Relaxed surfaces of ThMnAl (Imma)

Miller indices refer to the conventional cell with roughly a = 5.6 Å, b = 5.6 Å, c = 7.9 Å. A slab's termination, or an adsorbate's site, needn't be the most stable one. Unless it was free, the lattice is the bulk crystal's, which may come from another functional.

A (101) slab (12 Al, 12 Mn and 12 Th atoms, net moment 0.3 μB), relaxed in r2SCAN:
36
Lattice="5.6005 0 0 0.0057 9.7036 0 0 0 29.4412" pbc="T T F"
Al 0.095 1.545 7.976
Th 2.899 3.032 8.397
Th 0.103 8.156 8.463
Al 4.272 5.616 10.019
Mn 4.279 0.712 10.129
Al 1.49 0.759 10.126
Mn 0.132 3.209 10.087
Mn 1.501 5.587 10.091
Mn 2.9 8.033 10.15
Th 2.992 3.152 11.768
Th 0.165 7.965 11.786
Al 0.143 4.769 12.406
Al 2.935 9.629 12.439
Th 2.926 6.409 13.046
Th 0.105 1.548 13.05
Mn 2.979 1.514 14.721
Al 1.586 3.938 14.708
Mn 4.39 3.94 14.713
Mn 0.182 6.366 14.721
Mn 1.575 8.793 14.728
Al 4.378 8.794 14.733
Th 0.253 1.48 16.391
Th 3.038 6.324 16.396
Al 3.03 3.104 17.002
Al 0.22 7.964 17.036
Th 0.198 4.767 17.656
Th 2.972 9.581 17.673
Mn 1.68 2.316 19.312
Al 4.469 2.27 19.315
Mn 3.064 4.699 19.291
Al 1.693 7.117 19.423
Mn 4.463 7.146 19.35
Mn 0.232 9.523 19.355
Th 0.26 4.576 20.978
Th 3.066 9.7 21.045
Al 0.264 1.483 21.465

A (101) slab (6 Al, 6 Mn and 6 Th atoms, net moment 0.4 μB), relaxed in r2SCAN with the first 6 atoms held:
18
Lattice="5.6005 0 0 2.7974 4.8518 0 0 0 28.8329" pbc="T T F"
Th 4.306 0.87 12.417
Mn 1.578 0.912 14.112
Al 2.976 3.337 14.112
Mn 5.777 3.337 14.112
Th 4.45 0.953 15.807
Al 4.421 4.172 16.416
Th 4.332 4.121 7.944
Mn 2.893 1.711 9.491
Al 5.672 1.665 9.467
Mn 7.118 4.091 9.493
Th 4.373 4.155 11.171
Al 1.527 2.503 11.815
Th 1.584 2.533 17.06
Mn 0.278 0.127 18.712
Mn 4.446 2.603 18.711
Al 3.058 0.149 18.768
Th 1.687 2.591 20.533
Al 4.487 0.973 20.839

A (211) slab (20 Al, 20 Mn and 20 Th atoms, net moment 1.6 μB), relaxed in r2SCAN:
60
Lattice="9.6493 0 0 -3.1416 10.7514 0 0 0 27.6869" pbc="T T F"
Mn 1.687 1.936 8.094
Th 6.521 3.364 8.781
Th 4.988 8.774 8.795
Al 4.094 1.147 9.055
Al 8.929 1.204 9.084
Mn 3.302 3.86 9.107
Al 7.255 6.531 9.109
Al 2.592 6.56 9.117
Mn 1.795 9.234 9.177
Th 0.061 4.413 9.285
Th -1.491 9.643 9.291
Mn 6.495 0.425 10.199
Mn 4.912 5.765 10.233
Th 1.625 1.91 11.205
Th 0.077 7.286 11.153
Mn 8.066 2.405 11.386
Al 7.301 5.036 11.406
Mn 6.488 7.768 11.415
Al 0.884 10.429 11.449
Al 5.754 10.422 11.402
Al 2.468 5.054 11.455
Th 4.912 2.818 11.712
Th 3.357 8.211 11.735
Mn 0.051 4.301 12.608
Mn -1.519 9.671 12.603
Th 6.439 0.404 13.562
Th 4.874 5.784 13.583
Mn 3.254 0.862 13.843
Al 7.285 3.545 13.839
Mn 1.683 6.238 13.843
Al 0.885 8.918 13.83
Al 5.73 8.93 13.848
Al 2.481 3.557 13.857
Th 0.068 1.32 14.125
Th -1.508 6.691 14.104
Mn 4.885 2.804 15.084
Mn 3.315 8.175 15.079
Th 0.009 4.264 15.952
Th -1.546 9.658 15.975
Al 2.482 2.046 16.238
Al 0.898 7.421 16.232
Al 7.262 2.053 16.285
Mn 6.527 4.708 16.271
Al 5.715 7.44 16.281
Mn 4.949 10.071 16.301
Th 3.289 5.19 16.534
Th 1.741 10.566 16.482
Mn 0.012 1.299 17.488
Mn -1.546 6.71 17.454
Th 4.857 2.832 18.396
Th 3.305 8.062 18.402
Mn 1.571 3.241 18.51
Al 7.228 0.52 18.603
Al 2.414 0.577 18.632
Al 0.774 5.915 18.57
Al 5.761 5.945 18.578
Mn 0.064 8.615 18.58
Th 8.027 3.701 18.892
Th 6.494 9.111 18.906
Mn 1.679 10.539 19.593

A (100) slab (16 Al, 16 Mn and 16 Th atoms), relaxed in r2SCAN with the first 20 atoms held:
48
Lattice="5.6033 0 0 0 15.7114 0 0 0 26.9958" pbc="T T F"
Th 4.202 1.037 12.076
Mn 0 3.928 12.076
Mn 2.802 3.928 12.076
Th 1.401 6.818 12.076
Th 4.202 8.893 12.076
Mn 0 11.784 12.076
Mn 2.802 11.784 12.076
Th 1.401 14.674 12.076
Al 1.401 1.964 13.498
Al 4.202 5.892 13.498
Al 1.401 9.82 13.498
Al 4.202 13.747 13.498
Mn 0 0 14.92
Mn 2.802 0 14.92
Th 4.202 2.89 14.92
Th 1.401 4.965 14.92
Mn 0 7.856 14.92
Mn 2.802 7.856 14.92
Th 4.202 10.746 14.92
Th 1.401 12.821 14.92
Al 1.401 1.866 8.023
Al 4.203 13.845 8.023
Th 4.202 2.85 9.13
Th 1.401 12.861 9.13
Mn 0 0 9.331
Mn 2.802 0 9.331
Th 1.401 4.869 9.292
Th 4.203 10.842 9.292
Mn 0 7.856 9.354
Mn 2.802 7.856 9.354
Al 4.202 5.819 10.612
Al 1.401 9.892 10.612
Al 1.401 1.986 10.694
Al 4.202 13.725 10.694
Al 4.202 5.943 16.283
Al 1.401 9.768 16.283
Al 1.401 1.916 16.368
Al 4.203 13.795 16.368
Mn 0.008 3.938 17.644
Mn 2.793 3.938 17.644
Mn 2.811 11.774 17.644
Mn 5.595 11.773 17.644
Th 4.202 1.021 17.676
Th 1.401 14.691 17.676
Th 1.401 6.886 17.88
Th 4.202 8.826 17.88
Al 4.202 5.78 18.971
Al 1.401 9.932 18.971

A (301) slab (24 Al, 24 Mn and 24 Th atoms, net moment 0.1 μB), relaxed in r2SCAN:
72
Lattice="11.2067 0 0 2.8017 12.1219 0 0 0 26.6783" pbc="T T F"
Al 1.4 0.702 8.006
Th 4.206 7.802 8.228
Th 9.8 7.809 8.225
Al 4.202 4.725 8.866
Al 9.809 4.724 8.875
Mn 2.815 10.689 8.853
Mn 5.591 10.686 8.855
Mn 8.428 10.653 8.876
Mn 11.179 10.659 8.876
Th 4.176 1.496 9.395
Th 9.828 1.499 9.394
Th 1.402 3.45 9.739
Al 6.994 8.489 9.668
Al 12.615 8.498 9.656
Th 7.006 3.585 9.82
Al 7.003 0.29 10.528
Al 1.401 0.249 10.645
Mn 2.781 6.298 10.567
Mn 5.613 6.297 10.588
Mn 8.392 6.289 10.6
Mn 11.227 6.293 10.578
Th 4.199 9.088 11.285
Th 9.808 9.051 11.301
Al 4.203 4.037 11.473
Al 9.805 4.038 11.479
Th 7.038 11.14 11.764
Th 12.572 11.143 11.761
Mn 2.805 1.836 12.37
Mn 5.622 1.844 12.363
Mn 8.39 1.841 12.369
Mn 11.203 1.834 12.374
Al 7 7.879 12.447
Al 12.612 7.877 12.44
Th 1.398 4.649 13.053
Th 7.004 4.656 13.09
Al 4.202 11.687 13.346
Al 9.806 11.705 13.333
Th 4.202 6.613 13.588
Th 9.809 6.62 13.625
Al 4.207 3.391 14.231
Al 9.802 3.392 14.239
Mn 2.816 9.429 14.309
Mn 5.585 9.425 14.315
Mn 8.402 9.434 14.309
Mn 11.21 9.436 14.305
Th 4.168 0.129 14.914
Th 9.841 0.126 14.917
Al 7.004 7.232 15.205
Al 12.608 7.232 15.199
Th 1.399 2.218 15.377
Th 7.008 2.182 15.393
Al 9.806 11.02 16.033
Mn 2.815 4.98 16.078
Mn 5.593 4.973 16.09
Mn 8.425 4.972 16.112
Mn 11.186 4.977 16.101
Al 4.203 10.98 16.15
Th 4.201 7.684 16.858
Th 9.804 7.819 16.939
Al 4.212 2.781 17.011
Al 9.799 2.771 17.022
Th 7.031 9.773 17.283
Th 12.585 9.771 17.284
Mn 2.779 0.616 17.802
Mn 5.615 0.583 17.823
Mn 8.392 0.581 17.825
Mn 11.235 0.61 17.802
Al 7.004 6.545 17.812
Al 12.605 6.546 17.803
Th 1.407 3.461 18.454
Th 7.001 3.468 18.451
Al 9.807 10.567 18.673

A (103) slab (20 Al, 20 Mn and 20 Th atoms), relaxed in r2SCAN:
60
Lattice="5.6033 0 0 0 18.7852 0 0 0 27.513" pbc="T T F"
Al 1.401 15.821 8.105
Th 1.401 2.03 8.72
Th 4.203 11.439 8.697
Al 4.203 3.726 9.092
Mn 0.024 8.495 9.115
Mn 2.777 8.496 9.116
Al 1.401 13.219 9.083
Mn 0.006 17.854 9.096
Mn 2.796 17.854 9.097
Th 1.401 5.373 9.289
Th 4.203 14.907 9.282
Al 1.401 10.658 10.136
Al 4.203 1.205 10.163
Th 4.202 6.294 11.097
Mn 0.042 3.282 11.347
Mn 2.76 3.282 11.347
Mn 2.843 12.691 11.345
Mn 5.562 12.691 11.345
Th 1.401 15.693 11.253
Al 1.401 7.955 11.414
Al 4.203 17.38 11.423
Th 1.401 0.283 11.637
Th 4.203 9.694 11.599
Al 1.401 5.39 12.52
Al 4.202 14.79 12.576
Th 4.202 1.137 13.528
Th 1.401 10.521 13.514
Mn 2.819 7.49 13.728
Mn 5.586 7.49 13.728
Al 1.401 2.815 13.757
Al 4.202 12.207 13.757
Mn 2.819 16.925 13.785
Mn 5.586 16.925 13.785
Th 4.203 4.493 13.985
Th 1.401 13.894 13.999
Al 4.203 9.625 14.937
Al 1.401 0.24 14.993
Th 1.401 5.346 15.876
Th 4.202 14.721 15.914
Al 4.202 7.035 16.09
Al 1.401 16.459 16.099
Mn 0.042 2.348 16.166
Mn 2.76 2.348 16.166
Mn 2.843 11.724 16.168
Mn 5.562 11.724 16.168
Th 1.401 8.722 16.26
Th 4.203 18.121 16.416
Al 4.202 4.425 17.35
Al 1.401 13.757 17.377
Th 1.401 0.257 18.224
Th 4.202 9.508 18.231
Al 4.202 1.904 18.421
Mn 0.005 6.561 18.416
Mn 2.796 6.561 18.417
Al 1.401 11.196 18.43
Mn 0.024 15.919 18.397
Mn 2.778 15.92 18.398
Th 1.401 3.599 18.793
Th 4.202 12.976 18.816
Al 1.401 8.593 19.408

A (110) slab (12 Al, 12 Mn and 12 Th atoms, net moment 0.4 μB), relaxed in r2SCAN:
36
Lattice="5.6005 0 0 0.1819 11.1995 0 0 0 27.5952" pbc="T T F"
Al 4.218 1.428 8.021
Mn 1.341 1.412 8.053
Th 5.61 4.215 8.862
Th 5.729 9.734 8.872
Mn 2.796 2.804 9.816
Al 2.949 11.088 9.808
Al 2.84 5.568 9.875
Mn 2.886 8.333 9.923
Th 5.563 1.365 10.844
Th 5.634 6.974 10.809
Al 1.389 4.144 11.772
Mn 4.228 4.136 11.773
Al 1.478 9.724 11.805
Mn 4.312 9.726 11.781
Th 2.79 1.295 12.82
Th 2.873 6.897 12.863
Al 5.567 2.725 13.808
Mn 5.606 5.516 13.798
Al 5.645 8.307 13.788
Mn 5.697 11.116 13.798
Th 2.739 4.135 14.733
Th 2.822 9.737 14.775
Mn 1.3 1.305 15.815
Al 4.134 1.308 15.79
Mn 1.384 6.896 15.822
Al 4.223 6.888 15.823
Th 5.578 4.058 16.786
Th 5.649 9.667 16.752
Mn 2.726 2.699 17.672
Al 2.772 5.464 17.72
Mn 2.816 8.228 17.779
Al 2.845 11.143 17.787
Th 5.483 1.298 18.724
Th 5.602 6.817 18.733
Mn 4.271 9.619 19.543
Al 1.394 9.604 19.574

A (001) slab (12 Al, 12 Mn and 12 Th atoms), relaxed in r2SCAN:
36
Lattice="5.6033 0 0 0 11.3758 0 0 0 27.4036" pbc="T T F"
Mn 0.005 11.372 8.02
Mn 2.798 11.372 8.02
Th 4.203 2.865 8.793
Th 4.203 8.509 8.813
Al 1.401 1.525 9.796
Al 1.401 9.85 9.805
Al 1.401 4.271 9.857
Al 1.401 7.107 9.868
Th 4.202 5.688 10.721
Th 4.203 11.373 10.729
Mn 2.849 2.86 11.714
Mn 5.556 2.86 11.714
Mn 2.836 8.517 11.738
Mn 5.569 8.517 11.738
Th 1.401 0.005 12.793
Th 1.401 5.683 12.829
Al 4.202 1.427 13.705
Al 4.202 4.266 13.702
Al 4.203 7.104 13.699
Al 4.202 9.954 13.702
Th 1.401 2.849 14.574
Th 1.401 8.527 14.611
Mn 2.836 0.015 15.665
Mn 5.569 0.015 15.665
Mn 2.849 5.672 15.689
Mn 5.556 5.672 15.689
Th 4.203 2.844 16.683
Th 4.202 8.535 16.675
Al 1.401 1.425 17.535
Al 1.401 4.261 17.547
Al 1.401 7.007 17.607
Al 1.401 10.058 17.599
Th 4.202 0.023 18.591
Th 4.202 5.667 18.611
Mn 0.003 8.536 19.384
Mn 2.797 8.536 19.384

A (121) slab (20 Al, 20 Mn and 20 Th atoms), relaxed in r2SCAN:
60
Lattice="9.6987 0 0 3.0272 10.7842 0 0 0 27.5889" pbc="T T F"
Al 8.725 3.172 8.08
Th 3.819 4.722 8.753
Th 5.331 10.118 8.767
Mn 6.331 2.489 9.096
Al 7.113 5.163 9.077
Mn 3.013 7.865 9.149
Al 8.538 10.605 9.12
Mn 1.372 2.519 9.153
Mn 7.822 7.943 9.164
Th 8.782 0.207 9.276
Th 10.362 5.697 9.265
Al 3.87 1.793 10.161
Al 5.43 7.16 10.175
Th 10.206 8.619 11.113
Th 8.745 3.224 11.202
Mn 1.504 1.016 11.358
Mn 6.354 1.03 11.394
Al 2.275 3.778 11.388
Mn 3.045 6.398 11.375
Mn 7.871 6.423 11.394
Al 3.784 9.155 11.407
Th 5.52 4.24 11.715
Th 7.012 9.645 11.739
Al 8.795 0.303 12.564
Al 10.317 5.718 12.568
Th 3.861 1.748 13.483
Th 5.383 7.129 13.489
Al 7.12 2.265 13.794
Mn 3.032 4.959 13.792
Mn 7.873 4.975 13.809
Al 8.633 7.657 13.794
Mn 9.394 10.34 13.78
Mn 4.536 10.356 13.797
Th 10.379 2.783 14.106
Th 11.884 8.186 14.099
Al 5.445 4.227 15.025
Al 6.949 9.597 15.02
Th 8.719 0.291 15.874
Th 10.254 5.67 15.85
Al 2.266 0.752 16.201
Mn 3.037 3.515 16.231
Mn 7.886 3.5 16.195
Al 3.784 6.16 16.182
Mn 4.523 8.917 16.214
Mn 9.395 8.891 16.194
Th 5.494 1.307 16.387
Th 7.061 6.696 16.476
Al 10.369 2.738 17.427
Al 11.837 8.155 17.414
Th 5.458 4.324 18.312
Th 6.904 9.618 18.324
Mn 3.169 2.011 18.435
Mn 4.555 7.45 18.44
Mn 9.445 7.372 18.425
Mn 7.909 2.041 18.493
Al 8.728 4.71 18.469
Al 10.154 10.152 18.512
Th 2.237 5.197 18.821
Th 3.749 10.593 18.836
Al 5.514 1.359 19.509
